Relaxed structures from a DFT study of Mg on B's site in BN (F-43m)

They can include metastable forms, forms that only their symmetry keeps from distorting, and reference structures, such as a clean host or a free molecule. Many lattices were held, and may come from another functional. Learned potentials proposed many of the starting structures, and made any amorphous part.

A supercell with the defect (107 B, 1 Mg and 108 N atoms, charge -1), relaxed in r2SCAN:
216
Lattice="0 10.8294 0 -10.8294 0 0 0 0 10.8294" pbc="T T T"
B -7.221 0 0
B -3.608 0 0
Mg 0 0 0
B -8.999 1.831 0.037
B -5.415 1.806 0
B -7.207 3.623 0.005
B 0 3.608 0
B -9.023 5.415 0
B -5.415 5.415 0
B -1.806 5.415 0
B -3.623 7.207 0.005
B 0 7.221 0
B -5.415 9.023 0
B -1.831 8.999 0.037
N -6.314 0.905 0.905
N -2.712 0.9 0.9
N -8.085 2.745 0.908
N -4.515 2.711 0.903
N -0.9 2.712 0.9
N -9.924 4.515 0.905
N -6.309 4.52 0.904
N -2.711 4.515 0.903
N -8.119 6.314 0.903
N -4.521 6.309 0.904
N -0.905 6.314 0.905
N -9.93 8.117 0.9
N -6.315 8.118 0.903
N -2.745 8.084 0.908
N -8.117 9.93 0.9
N -4.516 9.924 0.905
N -9.778 1.052 1.052
N -1.052 9.777 1.052
B -8.999 0.037 1.83
B -5.415 0 1.806
B -10.792 1.831 1.83
B -7.206 1.814 1.814
B -3.607 1.802 1.802
B -9.015 3.623 1.814
B -5.412 3.612 1.806
B -1.802 3.607 1.802
B -7.217 5.418 1.806
B -3.612 5.412 1.806
B 0 5.415 1.806
B -9.027 7.222 1.802
B -5.418 7.217 1.806
B -1.814 7.207 1.814
B -7.222 9.028 1.802
B -3.623 9.015 1.814
B -0.037 8.999 1.83
B -1.831 10.792 1.83
N -8.085 0.908 2.745
N -4.515 0.903 2.711
N -0.9 0.9 2.712
N -9.921 2.745 2.745
N -6.309 2.714 2.714
N -2.707 2.706 2.706
N -8.115 4.52 2.714
N -4.512 4.512 2.71
N -0.904 4.515 2.711
N -9.926 6.314 2.711
N -6.318 6.317 2.71
N -2.714 6.309 2.714
N -8.123 8.123 2.706
N -4.521 8.115 2.714
N -0.908 8.084 2.745
N -9.93 9.93 2.712
N -6.315 9.926 2.711
N -2.745 9.921 2.745
B -7.207 0.005 3.623
B 0 0 3.608
B -9.015 1.814 3.623
B -5.412 1.807 3.612
B -1.802 1.802 3.607
B -10.824 3.623 3.622
B -7.216 3.613 3.613
B -3.608 3.608 3.608
B -9.023 5.418 3.612
B -5.415 5.415 3.61
B -1.806 5.412 3.612
B -7.221 7.221 3.608
B -3.613 7.216 3.613
B -0.005 7.207 3.622
B -9.027 9.028 3.607
B -5.418 9.023 3.612
B -1.814 9.015 3.623
B -3.623 10.824 3.622
N -9.924 0.905 4.516
N -6.309 0.904 4.52
N -2.711 0.903 4.515
N -8.115 2.714 4.52
N -4.512 2.709 4.512
N -0.904 2.711 4.515
N -9.925 4.52 4.52
N -6.315 4.514 4.514
N -2.71 4.512 4.512
N -8.12 6.317 4.512
N -4.514 6.315 4.514
N -0.904 6.309 4.52
N -9.926 8.118 4.515
N -6.318 8.12 4.512
N -2.714 8.115 4.52
N -8.119 9.926 4.515
N -4.521 9.925 4.52
N -0.905 9.924 4.516
B -9.023 0 5.414
B -5.415 0 5.414
B -1.806 0 5.414
B -7.217 1.807 5.417
B -3.612 1.807 5.411
B 0 1.806 5.414
B -9.023 3.612 5.417
B -5.415 3.611 5.414
B -1.806 3.612 5.411
B -7.219 5.415 5.414
B -3.611 5.415 5.414
B 0 5.415 5.414
B -9.023 7.217 5.412
B -5.415 7.219 5.414
B -1.806 7.217 5.417
B -7.217 9.023 5.412
B -3.612 9.023 5.417
B 0 9.023 5.414
N -8.119 0.903 6.314
N -4.521 0.904 6.309
N -0.905 0.905 6.314
N -9.926 2.711 6.314
N -6.318 2.709 6.317
N -2.714 2.714 6.309
N -8.12 4.512 6.317
N -4.514 4.514 6.315
N -0.904 4.52 6.309
N -9.925 6.309 6.309
N -6.315 6.315 6.315
N -2.71 6.317 6.317
N -8.115 8.115 6.309
N -4.512 8.119 6.317
N -0.904 8.118 6.314
N -9.924 9.924 6.314
N -6.309 9.925 6.309
N -2.711 9.926 6.314
B -3.623 0.005 7.206
B 0 0 7.221
B -9.028 1.802 7.222
B -5.418 1.807 7.217
B -1.814 1.814 7.206
B -7.221 3.608 7.221
B -3.613 3.613 7.216
B -0.005 3.623 7.206
B -9.023 5.412 7.217
B -5.415 5.415 7.219
B -1.806 5.418 7.217
B -10.824 7.207 7.206
B -7.216 7.216 7.216
B -3.608 7.221 7.221
B -9.015 9.015 7.206
B -5.412 9.023 7.217
B -1.802 9.027 7.222
B -7.207 10.824 7.206
N -9.93 0.899 8.117
N -6.315 0.903 8.118
N -2.745 0.908 8.084
N -8.123 2.706 8.123
N -4.521 2.714 8.115
N -0.909 2.745 8.084
N -9.926 4.515 8.118
N -6.318 4.512 8.12
N -2.714 4.52 8.115
N -8.115 6.309 8.115
N -4.512 6.317 8.12
N -0.904 6.314 8.118
N -9.921 8.084 8.084
N -6.309 8.115 8.115
N -2.707 8.123 8.123
N -8.085 9.921 8.084
N -4.515 9.926 8.118
N -0.9 9.929 8.117
B -5.415 0 9.023
B -1.831 0.037 8.998
B -7.222 1.802 9.027
B -3.623 1.814 9.015
B -0.037 1.831 8.998
B -9.028 3.607 9.027
B -5.418 3.612 9.023
B -1.814 3.623 9.015
B -7.217 5.412 9.023
B -3.612 5.418 9.023
B 0 5.415 9.023
B -9.015 7.207 9.015
B -5.412 7.217 9.023
B -1.802 7.222 9.027
B -10.792 8.999 8.999
B -7.206 9.015 9.015
B -3.607 9.028 9.027
B -8.999 10.792 8.998
N -1.052 1.052 9.777
N -9.778 9.777 9.777
N -8.117 0.9 9.93
N -4.516 0.905 9.924
N -9.93 2.712 9.93
N -6.315 2.711 9.926
N -2.745 2.745 9.921
N -8.119 4.515 9.926
N -4.521 4.52 9.925
N -0.905 4.515 9.924
N -9.924 6.314 9.924
N -6.309 6.309 9.925
N -2.711 6.314 9.926
N -8.085 8.084 9.921
N -4.515 8.118 9.926
N -0.9 8.117 9.93
N -6.314 9.924 9.924
N -2.713 9.929 9.929
B -1.831 1.831 10.792
B -3.623 3.623 10.824
B -7.207 7.207 10.824
B -8.999 8.999 10.792
